Relaxed structures: amorphous Si57P30Ca13 oxide

A learned potential made each cell by melting and quenching, and DFT then relaxed it at 0 K.

A cell of the glass, with its volume free (Ca4O67P10Si19), relaxed in r2SCAN+rVV10:
100
Lattice="11.6339 0 0 0 11.6339 0 0 0 11.6339" pbc="T T T"
O 1.337 8.808 0
O 7.944 8.974 0.1
O 0.978 3.29 0.249
Si 6.324 8.782 0.185
Si 4.655 11.109 0.281
O 4.296 2.845 0.432
O 0.706 11.284 0.523
Si 8.821 10.269 0.595
O 7.861 11.511 0.647
O 3.256 10.473 0.778
Si 1.714 10.092 0.901
Si 9.821 2.327 0.986
O 5.5 0.148 1.433
O 8.292 2.183 1.422
Si 6.975 1.068 1.49
O 5.8 8.712 1.701
P 4.622 2.836 2.024
O 9.674 10.045 1.957
O 6.049 2.373 2.221
O 10.676 2.6 2.289
O 4.694 4.336 2.347
O 4.115 6.802 2.364
O 1.432 9.665 2.444
Ca 1.284 2.827 2.499
O 2.067 4.928 2.531
O 3.51 2.109 2.684
Si 3.517 5.369 2.888
Si 5.162 7.887 2.937
O 7.324 0.353 3.087
O 8.57 5.751 3.337
Si 9.661 9.749 3.544
O 0.816 0.222 3.668
Ca 9.187 3.677 3.677
P 0.905 10.384 3.712
O 6.407 7.294 3.757
O 8.821 8.432 3.8
O 4.267 8.884 3.889
Si 8.001 7.023 4.018
O 11.243 9.604 4.05
P 8.03 0.481 4.426
O 9.191 11.044 4.391
O 3.764 5.388 4.528
O 8.555 1.817 4.761
O 1.509 2.796 4.845
O 1.992 10.041 4.785
O 10.991 4.163 4.921
Si 3.13 8.866 5.028
O 2.281 7.498 5.096
P 0.636 3.797 5.547
O 7.078 11.531 5.527
Si 2.753 6.024 5.59
O 8.105 6.906 5.694
Ca 2.163 0.823 5.849
O 1.462 5.091 5.899
O 6.227 8.398 6.327
O 3.762 9.308 6.438
O 6.174 5.956 6.846
P 7.115 7.196 6.816
O 0.395 3.158 6.996
O 3.543 6.276 6.978
Si 5.179 9.308 7.216
P 7.086 11.545 7.193
O 5.652 10.831 7.346
O 1.101 11.219 7.329
O 4.655 3.931 7.426
O 3.348 1.592 7.463
Si 4.813 5.498 7.622
O 7.039 1.273 7.705
O 8.105 10.538 7.659
O 7.742 7.46 8.122
Si 3.738 2.87 8.25
O 0.203 5.367 8.349
Si 0.817 3.829 8.401
O 11.178 9.501 8.387
P 0.633 10.505 8.532
O 5.069 8.567 8.626
O 2.381 3.746 8.716
Ca 9.116 9.011 9.008
O 4.868 5.97 9.163
O 1.885 9.753 9.228
P 11.501 6.31 9.535
O 10.208 6.981 9.511
O 4.65 2.742 9.645
O 11.555 3.2 9.619
O 1.089 7.233 9.552
O 0.195 11.59 9.62
Si 4.846 7.46 9.777
Si 1.954 8.437 10.192
O 3.415 7.85 10.415
O 4.219 0.653 10.831
O 0.057 5.392 10.822
P 4.992 2.007 10.924
O 5.97 7.483 10.932
P 11.522 3.822 11.062
O 5.52 10.004 11.111
O 9.989 10.35 11.055
Si 11.138 11.531 11.09
O 6.425 1.815 11.287
O 10.373 1.196 11.578
O 10.087 3.671 11.595

A cell of the glass, with its volume free (Ca5O68P10Si19), relaxed in r2SCAN+rVV10:
102
Lattice="11.4889 0 0 0 11.4889 0 0 0 11.4889" pbc="T T T"
Si 3.581 5.434 0.116
O 5.14 4.98 0.41
O 7.742 9.699 0.408
O 9.965 5.466 0.73
O 7.323 6.14 0.678
O 4.018 1.07 0.775
O 6.325 2.017 0.85
O 10.202 10.229 0.826
Si 3.509 11.066 1.244
O 8.332 0.557 1.334
O 2.879 6.322 1.259
Si 8.733 10.476 1.428
Si 1.51 7.194 1.485
O 1.998 11.158 1.819
P 7.498 1.741 1.934
O 8.328 2.967 1.925
O 1.824 8.585 2.242
Ca 8.498 5.11 2.427
O 0.458 6.366 2.419
O 4.422 10.573 2.521
Si 1.541 10.026 2.907
O 8.821 9.957 2.964
O 6.827 1.301 3.18
O 10.202 7.851 3.41
O 0.015 10.198 3.375
O 6.577 4.763 3.758
P 11.17 6.603 3.816
Si 10.146 9.422 3.782
O 10.156 5.483 4.003
O 5.419 7.052 4.024
P 4.024 10.897 4.043
O 2.556 10.298 4.162
O 4.039 0.879 4.312
Ca 5.68 2.608 4.584
P 5.937 5.806 4.68
O 0.607 6.974 4.885
O 4.895 10.13 4.982
Ca 6.503 8.614 5.318
O 4.747 4.978 5.361
O 9.877 9.702 5.358
O 9.073 0.666 5.458
O 8.026 2.958 5.629
O 6.928 6.243 5.782
O 6.641 0.931 6.045
P 7.994 1.562 6.18
O 11.475 0.163 6.28
Ca 8.772 5.047 6.334
Si 9.941 11.027 6.286
O 4.51 2.704 6.584
O 2.476 4.505 6.576
O 0.757 2.496 6.748
Si 4.091 4.221 6.68
O 2.367 0.517 6.915
Ca 4.647 0.416 6.954
P 0.994 0.993 7.1
O 9.769 6.779 7.253
O 6.323 9.495 7.276
Si 1.274 3.917 7.453
O 8.461 1.549 7.665
O 11.449 4.822 7.651
O 9.414 10.826 7.768
O 4.614 4.945 8.039
Si 10.85 6.265 8.238
O 4.789 7.556 8.232
O 8.19 4.108 8.506
Si 5.493 9 8.498
O 0.488 0.916 8.586
O 0.646 7.101 8.793
O 4.292 10.11 8.774
Si 8.683 0.421 8.906
O 1.894 3.585 8.923
Si 4.756 6.177 9.024
O 7.416 11.017 9.392
O 2.04 9.089 9.604
O 2.738 0.28 9.728
O 10.1 5.945 9.734
P 8.249 3.389 9.79
O 8.116 1.897 9.932
O 6.17 6.031 9.88
Si 3.148 10.202 9.919
Si 1.248 0.778 10.039
Si 0.769 8.167 9.998
O 6.14 8.911 10.013
O 10.889 9.056 10.027
O 9.797 0.108 10.084
O 5.109 1.94 10.12
O 3.605 6.213 10.18
Si 1.581 3.598 10.502
O 9.669 3.634 10.507
Si 6.844 10.208 10.649
O 7.198 4.005 10.832
O 0.392 4.648 10.847
Si 10.676 10.464 10.79
O 1.118 2.12 10.896
P 10.373 4.997 10.9
O 0.654 11.1 10.939
P 6.505 5.366 11.233
P 5.326 1.274 11.395
O 2.813 4.031 11.42
O 5.844 11.29 11.372
O 0.943 7.5 11.476
O 3.573 10.026 11.487

A cell of the glass, with its volume free (Ca4O67P10Si19), relaxed in r2SCAN+rVV10:
100
Lattice="11.4056 0 0 0 11.4056 0 0 0 11.4056" pbc="T T T"
Ca 0.612 2.043 0.111
Ca 8.592 2.113 0.06
Si 1.619 9.076 0.139
O 0.216 9.876 0.138
O 10.072 0.341 0.243
P 6.027 5.38 0.444
O 2.257 3.403 0.518
Si 3.188 4.651 0.5
O 9.17 9.338 0.529
O 4.827 4.361 0.62
O 5.3 11.141 0.734
O 5.64 6.759 0.878
Ca 7.089 8.661 1.183
O 2.859 0.434 1.283
O 10.364 2.975 1.277
O 7.137 4.818 1.505
O 2.131 8.959 1.642
O 2.978 5.734 1.719
P 4.188 0.067 1.776
O 7.262 1.565 1.894
O 7.902 7.076 2.472
O 4.816 1.227 2.64
Si 10.213 3.731 2.625
O 9.351 5.112 2.556
P 7.887 5.626 2.672
O 4.215 10.174 2.665
O 7.386 9.934 2.866
P 6.32 1.631 3.024
Si 2.989 9.111 2.977
O 0.345 4.192 3.131
Si 3.512 6.064 3.189
O 3.554 7.666 3.433
O 6.178 3.036 3.558
O 4.833 5.355 3.717
O 9.531 2.898 3.808
O 9.223 0.226 4.04
O 7.305 5.15 3.999
O 2.3 5.411 4.135
O 2.078 9.752 4.124
Si 7.778 10.824 4.061
O 6.663 0.689 4.198
P 0.941 4.823 4.381
Si 5.849 4.352 4.518
Si 9.541 1.618 4.774
O 11.372 5.929 4.812
O 11.02 1.59 5.444
O 4.55 3.344 5.385
O 1.106 3.767 5.475
O 0.295 8.47 5.541
O 7.746 10.122 5.54
Si 1.584 9.47 5.63
O 8.467 1.951 5.913
O 6.407 4.422 6.139
Si 0.264 6.954 6.098
O 1.219 10.938 6.263
Si 0.358 2.631 6.409
O 3.586 0.516 6.451
O 2.758 8.818 6.509
O 1.71 6.485 6.605
P 5.309 3.412 6.725
O 4.44 6.702 6.869
P 2.251 0.44 7.019
O 6.118 2.103 7.062
O 10.504 6.584 7.127
Si 3.038 7.326 7.126
Si 7.896 10.165 7.112
O 1.51 1.81 7.193
Si 7.697 1.787 7.31
O 10.803 3.405 7.409
O 9.285 9.397 7.542
O 7.849 0.232 7.76
O 6.67 9.299 7.751
O 4.587 3.839 7.939
O 0.279 9.002 8.309
O 8.375 2.791 8.362
O 2.185 11.279 8.489
O 4.391 9.667 8.614
Si 9.835 3.424 8.744
Si 10.476 6.274 8.723
P 10.273 9.059 8.697
Ca 5.086 5.833 8.84
O 2.799 7.343 8.766
O 9.54 5.017 9.025
P 5.815 9.191 9.028
O 0.553 5.935 9.279
O 9.815 7.684 9.331
Si 3.357 10.667 9.418
O 5.858 7.843 9.604
O 9.934 10.182 9.732
O 4.286 0.479 9.905
Si 1.917 6.583 9.875
O 10.449 2.644 9.964
O 6.351 10.232 10.058
O 6.772 1.428 10.473
O 6.591 5.175 10.488
O 2.987 5.521 10.495
Si 5.737 0.303 10.621
O 2.679 9.853 10.612
O 1.396 7.587 11.017
P 10.126 10.288 11.345

A cell of the glass, with its volume free (Ca4O67P10Si19), relaxed in r2SCAN+rVV10:
100
Lattice="11.4367 0 0 0 11.4367 0 0 0 11.4367" pbc="T T T"
O 7.216 5.062 0.034
O 10.255 0.127 0.102
O 4.604 1.85 0.248
O 4.734 4.594 0.224
Si 10.101 1.728 0.358
O 2.527 5.877 0.36
O 4.97 7.514 0.399
Ca 6.67 2.554 0.541
O 9.684 6.519 0.48
O 0.524 7.601 0.585
O 7.445 7.52 0.801
O 6.253 9.599 0.914
O 3.698 10.931 0.897
Si 3.384 4.625 1.031
O 2.424 3.313 1.123
Si 1.716 6.846 1.343
P 6.098 8.106 1.312
O 9.824 2.096 1.869
O 6.906 0.759 1.96
O 2.638 8.031 2.038
O 0.703 1.433 2.218
Si 1.988 2.398 2.405
Si 3.611 11.337 2.448
O 6.269 3.662 2.501
O 3.519 5.134 2.623
O 1.065 5.934 2.55
O 5.811 7.822 2.711
O 3.207 1.407 2.816
O 9.563 0.014 2.918
Ca 10.222 7.069 2.86
O 8.82 9.023 2.996
O 2.435 10.351 3.005
Si 10.734 1.282 3.109
O 9.763 4.954 3.182
P 6.371 0.429 3.293
P 2.091 8.874 3.281
O 5.034 11.066 3.262
O 0.615 8.611 3.405
Si 2.104 5.045 3.541
O 1.703 3.481 3.594
P 8.845 10.336 3.662
Si 6.641 3.242 3.941
O 7.391 10.879 4.04
O 6.137 1.633 4.247
O 10.576 2.458 4.224
Si 9.641 3.774 4.207
Ca 4.474 6.825 4.224
O 0.092 0.169 4.3
O 8.161 3.164 4.437
O 2.869 8.444 4.493
O 2.346 5.803 4.892
O 6.013 4.381 5.082
O 9.545 10.248 5.08
O 10.258 6.969 5.179
O 5.653 8.558 5.254
O 7.949 6.005 5.49
P 10.999 10.819 5.482
O 9.959 4.501 5.744
Ca 1.071 7.576 5.699
P 9.474 5.942 5.926
O 0.403 9.741 6.029
P 6.715 5.2 6.22
O 5.654 6.378 6.388
O 10.618 0.396 6.597
P 5.987 8.042 6.591
O 7.23 8.206 7.323
O 7.202 4.536 7.41
O 9.6 6.285 7.418
O 4.714 8.449 7.545
O 2.27 7.727 7.572
Si 10.916 0.507 8.185
P 3.319 8.523 8.21
O 2.986 10.062 8.295
O 1.099 0.29 8.419
O 10.437 2.008 8.504
Si 9.65 5.995 8.999
O 10.097 10.836 9.011
O 9.856 4.435 9.304
P 2.005 10.845 9.344
O 10.922 6.83 9.605
O 5.474 6.104 9.656
O 3.618 8.054 9.668
Si 10.068 2.929 9.774
O 6.186 3.361 9.818
O 8.354 6.605 9.756
O 6.21 8.677 9.919
O 2.952 0.43 9.992
Si 5.087 7.552 10.194
O 1.286 9.9 10.192
O 5.422 11.126 10.346
Si 5.858 4.713 10.467
Si 9.622 10.478 10.521
O 8.005 10.56 10.566
Si 6.511 10.043 10.749
O 8.88 2.282 10.757
O 11.208 2.624 10.937
O 10.017 8.976 10.943
Si 10.702 7.539 11.046
Si 4.202 0.481 11.108
Si 8.145 6.343 11.356

A cell of the glass, with its volume free (Ca5O68P10Si19), relaxed in r2SCAN+rVV10:
102
Lattice="11.2553 0 0 0 11.2553 0 0 0 11.2553" pbc="T T T"
O 6.943 8.04 0.055
Si 7.536 0.503 0.214
O 6.59 10.439 0.337
O 5.086 3.434 0.484
P 1.17 10.093 0.509
Ca 9.242 4.018 0.608
P 1.237 5.559 0.802
O 2.539 4.846 0.894
O 2.393 10.781 0.939
O 8.937 0.226 0.998
O 6.848 1.69 1.014
O 0.079 4.644 1.122
O 11.063 1.396 1.391
Si 6.163 3.001 1.617
O 0.341 9.623 1.749
Ca 4.472 10.378 1.834
O 7.19 4.25 1.852
O 1.226 6.738 1.884
P 9.722 1.053 2.09
Ca 1.737 2.948 2.1
O 3.604 1.228 2.509
O 9.035 2.249 2.621
O 5.099 8.297 2.576
O 7.881 6.655 2.933
O 5.459 5.778 2.977
O 5.605 2.599 3.092
O 6.324 10.81 3.079
Si 7.054 5.251 3.206
O 9.826 8.549 3.199
Si 10.807 9.816 3.165
O 9.991 11.237 3.161
Si 1.737 6.638 3.419
P 4.847 7.121 3.42
P 4.168 2.172 3.534
O 3.322 6.917 3.546
O 3.318 3.353 3.8
Si 8.6 7.744 3.91
O 0.555 2.455 3.957
O 1.487 5.215 4.126
O 0.921 7.689 4.293
O 7.611 8.981 4.316
P 6.817 10.382 4.421
O 7.362 4.413 4.478
O 0.484 10.053 4.478
O 4.446 1.355 4.886
O 5.375 7.259 4.886
O 9.167 6.827 5.106
O 7.581 0.144 5.192
O 5.52 9.855 5.241
P 0.777 2.313 5.413
Ca 8.344 2.557 5.384
Si 0.703 8.783 5.484
O 2.039 1.332 5.638
Si 1.456 5.203 5.766
Si 5.495 8.434 6.032
O 1.319 3.623 6.131
P 3.514 1.239 6.167
O 10.869 1.813 6.204
O 0.164 6.013 6.247
Si 9.774 5.861 6.277
O 9.469 4.324 6.391
O 1.992 8.664 6.427
O 2.674 6.047 6.465
O 10.682 8.777 6.475
O 6.874 8.361 6.842
O 3.813 2.601 6.916
O 3.754 0.047 6.954
O 4.349 8.065 7.096
Si 2.841 7.513 7.204
O 9.494 6.709 7.645
O 8.201 2.281 7.743
Si 10.094 8.189 7.875
Ca 10.315 2.981 8.119
Si 7.367 8.456 8.355
O 8.853 9.097 8.391
O 5.699 1.672 8.544
Si 4.365 2.543 8.462
O 2.427 7.433 8.774
Si 7.243 2.048 8.963
O 1.463 3.762 8.981
O 7.243 7.001 9.001
O 11.197 8.149 9.041
O 0.666 1.383 9.126
O 4.637 3.994 9.125
O 3.164 1.857 9.34
O 6.409 9.437 9.291
P 1.736 2.429 9.551
Si 1.236 7.667 9.835
O 7.718 0.812 9.923
O 7.059 3.386 9.962
Si 5.66 4.167 10.384
O 10 2.307 10.493
Si 7.312 6.573 10.569
O 0.99 6.314 10.71
O 5.951 5.687 10.75
P 6.05 9.192 10.789
Si 11.247 1.367 10.864
O 0.206 10.939 10.887
O 1.505 8.82 10.959
O 1.467 2.238 11.102
O 8.641 5.923 11.051
O 4.61 9.118 11.072

A cell of the glass, with its volume free (Ca4O67P10Si19), relaxed in r2SCAN+rVV10:
100
Lattice="11.0741 0 0 0 11.0741 0 0 0 11.0741" pbc="T T T"
O 1.972 1.69 0.011
Si 7.269 4.786 0.104
Si 5.876 1.405 0.458
O 4.704 2.536 0.572
Si 4.389 4.138 0.602
O 5.732 5.046 0.61
O 10.592 6.402 0.623
O 4.597 8.581 0.8
O 5.34 11.01 0.899
O 0.279 0.099 1.064
Si 9.786 0.46 1.168
P 1.664 0.883 1.221
O 7.122 1.798 1.357
O 8.144 4.243 1.377
P 5.449 9.579 1.45
O 6.963 9.214 1.514
O 9.631 1.973 1.702
Ca 2.436 8.712 1.734
O 2.63 10.919 1.683
Si 8.246 2.754 2.001
O 3.683 4.435 2.083
Si 10.392 7.103 2.077
O 8.914 7.857 2.103
O 9.075 10.397 2.082
O 1.355 1.873 2.404
O 0.497 8.053 2.436
P 8.223 9.172 2.533
O 4.918 9.673 2.946
O 10.206 5.827 3.203
O 5.479 3.299 3.373
P 4.304 4.339 3.483
O 8.063 2.817 3.609
O 6.318 0.559 3.663
O 0.358 3.722 3.754
O 5.009 5.701 3.791
Si 0.761 2.123 3.885
O 2.921 7.869 3.927
O 7.831 9.232 3.928
P 5.253 10.735 4.091
O 1.377 5.917 4.187
O 10.571 1.206 4.287
P 11.067 5.127 4.28
O 3.925 0.372 4.405
Si 6.739 3.14 4.441
O 3.366 3.973 4.553
P 1.945 7.239 4.828
O 1.908 1.827 4.975
O 6.963 4.621 5.096
Si 5.912 5.818 5.194
O 6.473 7.3 5.234
O 0.722 8.078 5.265
O 5.47 9.812 5.306
Si 2.797 0.611 5.605
O 6.264 2.236 5.703
O 10.564 5.078 5.665
O 1.994 10.294 5.679
Si 10.116 0.799 5.841
O 8.485 0.858 5.873
O 10.474 10.278 6.043
Si 5.995 8.532 6.142
O 2.561 6.732 6.169
Si 0.743 9.435 6.224
O 4.874 5.552 6.441
Si 7.253 1.398 6.708
Ca 3.833 3.314 6.723
O 10.774 1.776 6.882
O 3.413 1.125 6.961
O 4.695 8.081 7.022
Si 3.899 6.694 7.126
O 7.184 9.007 7.128
O 6.398 0.193 7.433
Ca 10.953 3.789 7.639
O 1.025 8.858 7.697
O 7.594 2.372 7.94
O 7.745 6.335 7.933
O 2.192 3.855 8.219
P 6.94 10.045 8.27
O 5.01 3.029 8.544
O 3.422 6.212 8.565
O 8.431 10.497 8.603
O 9.369 4.584 8.909
P 8.69 5.93 8.98
Si 6.446 2.631 9.069
O 9.912 6.955 9.153
Si 1.113 9.471 9.214
Ca 3.311 1.207 9.256
Si 2.501 5.031 9.264
O 10.77 10.366 9.267
O 6.12 9.618 9.383
O 2.367 10.336 9.519
O 1.078 5.666 9.711
P 9.361 10.208 9.858
O 6.192 1.251 9.964
O 7.141 3.581 10.147
Si 0.056 6.822 10.227
O 0.915 8.215 10.27
O 7.971 6.031 10.442
O 3.304 4.574 10.601
O 9.077 9.001 10.619
O 9.152 0.434 10.728
